Relaxed structures: P63/mmc NiSb(10-10) on Fm-3m NbN(100)

4 cells of NiSb(10-10) on 8 of NbN(100), with [1-21-3] along [011]; the film is strained by +0.3% and −3.2% in the plane and +1.5% along its normal. The learned potential PET-MAD placed the film on the substrate, for up to three pairs of terminations. DFT then relaxed up to 6 Å on each side of the interface, with the rest of the substrate held and the rest of the film rigid, and the same atoms of each slab alone.

The interface (48 N, 48 Nb, 32 Ni and 32 Sb atoms), relaxed in r2SCAN+rVV10:
160
Lattice="-6.2286 0 0 -3.1143 -12.4572 0 0 0 40.32" pbc="T T F"
N -9.335 -12.456 7.029
N -6.221 -12.456 7.029
N -6.221 -9.341 7.029
N -3.106 -9.341 7.029
N -6.221 -6.227 7.029
N -3.106 -6.227 7.029
N -6.221 -3.113 7.029
N -3.106 -3.113 7.029
Nb -7.78 -10.9 7.304
Nb -4.666 -10.9 7.304
Nb -7.78 -7.785 7.304
Nb -4.666 -7.785 7.304
Nb -4.666 -4.671 7.304
Nb -1.551 -4.671 7.304
Nb -4.666 -1.557 7.304
Nb -1.551 -1.557 7.304
Nb -6.228 -12.456 9.226
Nb -3.114 -12.456 9.226
Nb -6.228 -9.342 9.226
Nb -3.113 -9.342 9.226
Nb -6.228 -6.227 9.226
Nb -3.114 -6.227 9.226
Nb -6.228 -3.113 9.226
Nb -3.114 -3.113 9.226
N -7.785 -10.898 9.414
N -4.67 -10.898 9.414
N -7.785 -7.784 9.414
N -4.67 -7.784 9.414
N -4.67 -4.67 9.414
N -1.556 -4.67 9.414
N -4.67 -1.555 9.414
N -1.556 -1.555 9.414
Nb -7.786 -10.9 11.58
Nb -4.671 -10.9 11.58
N -6.229 -9.343 11.58
N -3.114 -9.343 11.58
Nb -7.786 -7.786 11.58
Nb -4.671 -7.786 11.58
N -6.229 -6.229 11.58
N -3.114 -6.229 11.58
Nb -4.671 -4.671 11.58
Nb -1.557 -4.671 11.58
N -6.229 -3.114 11.58
N -3.114 -3.114 11.58
Nb -4.671 -1.557 11.58
Nb -1.557 -1.557 11.58
N -3.114 0 11.58
N 0 0 11.58
Nb -6.357 -12.351 13.711
Nb -6.364 -9.476 13.705
Nb -3.237 -9.192 13.696
Nb -3.236 -6.332 13.727
Nb -6.133 -6.214 13.747
N -4.64 -4.567 13.734
Nb -6.353 -3.106 13.731
Nb -2.928 -3.086 13.723
Nb -6.132 -0.029 13.714
N -4.65 -10.909 13.777
N -7.78 -7.778 13.834
N -1.583 -4.818 13.759
N -4.653 -1.625 13.832
N -1.572 -1.399 13.827
N -7.979 -10.825 13.852
N -4.843 -7.868 13.872
N -6.195 -9.245 15.92
N -2.96 -6.198 15.943
Nb -4.657 -4.856 15.928
N -6.077 -3.156 15.937
N -3.236 -3.151 15.927
N -3.083 -0.105 15.945
N -3.177 -12.428 15.952
Nb -4.89 -10.887 15.988
N -3.187 -9.369 16.003
N -6.364 -6.212 15.967
Nb -1.541 -4.504 15.978
Nb -7.721 -10.902 16.077
Nb -7.793 -7.855 16.135
Nb -4.667 -7.614 16.12
Nb -1.541 -1.714 16.067
Nb -4.687 -1.529 16.114
N -4.735 -10.907 18.064
Nb -6.408 -9.364 18.14
Nb -3.076 -9.227 18.117
Nb -6.21 -6.336 18.133
Nb -3.16 -6.284 18.094
N -4.686 -4.668 18.059
N -1.565 -4.65 18.104
Nb -6.253 -3.059 18.057
Nb -3.117 -2.988 18.112
Nb -6.166 -0.126 18.117
Nb -3.24 -0.019 18.08
N -7.923 -10.922 18.253
N -4.728 -7.902 18.287
N -1.588 -1.484 18.256
N -7.808 -7.707 18.411
N -4.681 -1.609 18.41
Sb -4.785 -6.199 20.862
Sb -2.467 -3.096 20.936
Sb -3.214 -12.443 20.984
Sb -7.018 -9.418 20.963
Ni -2.97 -10.098 22.025
Ni -6.877 -7.029 22.034
Ni -2.646 -5.455 22.011
Ni -6.551 -2.361 22.023
Ni -7.298 -11.702 22.086
Ni -4.933 -8.532 22.072
Ni -4.581 -3.914 22.068
Ni -2.227 -0.773 22.071
Sb -5.128 -10.884 23.062
Sb -2.794 -7.772 23.071
Sb -6.728 -4.695 23.061
Sb -4.391 -1.581 23.054
Sb -8.264 -10.896 24.295
Sb -5.924 -7.78 24.29
Sb -3.592 -4.685 24.279
Sb -1.256 -1.567 24.287
Ni -4.172 -11.68 25.401
Ni -6.117 -10.123 25.399
Ni -8.065 -8.561 25.393
Ni -3.784 -7.009 25.404
Ni -5.736 -5.451 25.398
Ni -1.456 -3.902 25.392
Ni -3.4 -2.34 25.396
Ni -5.348 -0.787 25.398
Sb -3.981 -9.346 26.547
Sb -1.645 -6.231 26.547
Sb -5.538 -3.117 26.547
Sb -3.203 -0.003 26.547
Sb -7.095 -9.347 27.666
Sb -4.76 -6.233 27.666
Sb -2.424 -3.119 27.666
Sb -0.088 -0.004 27.666
Ni -7.294 -11.679 28.814
Ni -3.004 -10.13 28.814
Ni -4.958 -8.565 28.814
Ni -6.897 -7.015 28.814
Ni -2.623 -5.45 28.814
Ni -4.561 -3.901 28.814
Ni -6.515 -2.336 28.814
Ni -2.225 -0.787 28.814
Sb -5.149 -10.904 29.924
Sb -2.813 -7.79 29.924
Sb -6.706 -4.675 29.924
Sb -4.37 -1.561 29.924
Sb -8.265 -10.906 31.17
Sb -5.929 -7.791 31.17
Sb -3.593 -4.677 31.17
Sb -1.258 -1.563 31.17
Ni -4.204 -11.684 32.138
Ni -6.094 -10.128 32.139
Ni -8.097 -8.57 32.138
Ni -3.759 -7.014 32.139
Ni -5.761 -5.456 32.138
Ni -1.423 -3.9 32.139
Ni -3.425 -2.341 32.138
Ni -5.316 -0.785 32.139
Sb -3.981 -9.348 33.328
Sb -1.645 -6.233 33.328
Sb -5.538 -3.119 33.328
Sb -3.202 -0.005 33.328

The strained slab of P63/mmc NiSb(10-10) alone (32 Ni and 32 Sb atoms), relaxed in r2SCAN+rVV10:
64
Lattice="-6.2286 0 0 -3.1143 -12.4572 0 0 0 25.6" pbc="T T F"
Sb -3.39 -12.431 6.584
Sb -7.283 -9.317 6.584
Sb -4.948 -6.202 6.584
Sb -2.612 -3.088 6.584
Ni -7.505 -11.646 7.761
Ni -3.168 -10.103 7.761
Ni -5.169 -8.531 7.761
Ni -7.061 -6.989 7.761
Ni -2.834 -5.417 7.761
Ni -4.725 -3.874 7.761
Ni -6.726 -2.303 7.762
Ni -2.39 -0.759 7.762
Sb -5.337 -10.874 8.722
Sb -3.001 -7.76 8.722
Sb -6.894 -4.646 8.722
Sb -4.558 -1.531 8.722
Sb -8.451 -10.873 9.985
Sb -6.115 -7.759 9.985
Sb -3.779 -4.645 9.985
Sb -1.444 -1.53 9.985
Ni -4.367 -11.65 11.091
Ni -6.305 -10.097 11.09
Ni -8.26 -8.536 11.09
Ni -3.97 -6.982 11.09
Ni -5.924 -5.421 11.09
Ni -1.634 -3.868 11.09
Ni -3.588 -2.307 11.09
Ni -5.527 -0.754 11.09
Sb -6.504 -12.43 12.241
Sb -4.168 -9.316 12.241
Sb -1.833 -6.202 12.241
Sb -5.726 -3.087 12.241
Sb -3.39 -12.432 13.36
Sb -7.283 -9.317 13.36
Sb -4.947 -6.203 13.36
Sb -2.611 -3.089 13.36
Ni -7.481 -11.649 14.507
Ni -3.191 -10.1 14.507
Ni -5.146 -8.535 14.507
Ni -7.084 -6.985 14.507
Ni -2.81 -5.42 14.507
Ni -4.748 -3.871 14.507
Ni -6.703 -2.306 14.507
Ni -2.413 -0.757 14.507
Sb -5.336 -10.874 15.618
Sb -3.001 -7.759 15.618
Sb -6.893 -4.645 15.618
Sb -4.558 -1.531 15.618
Sb -8.452 -10.876 16.864
Sb -6.117 -7.761 16.864
Sb -3.781 -4.647 16.864
Sb -1.445 -1.533 16.864
Ni -4.391 -11.654 17.831
Ni -6.282 -10.098 17.832
Ni -8.284 -8.54 17.831
Ni -3.946 -6.984 17.832
Ni -5.949 -5.426 17.831
Ni -1.61 -3.869 17.832
Ni -3.613 -2.312 17.831
Ni -5.503 -0.755 17.832
Sb -6.504 -12.432 19.022
Sb -4.168 -9.318 19.022
Sb -1.833 -6.203 19.022
Sb -5.726 -3.089 19.022
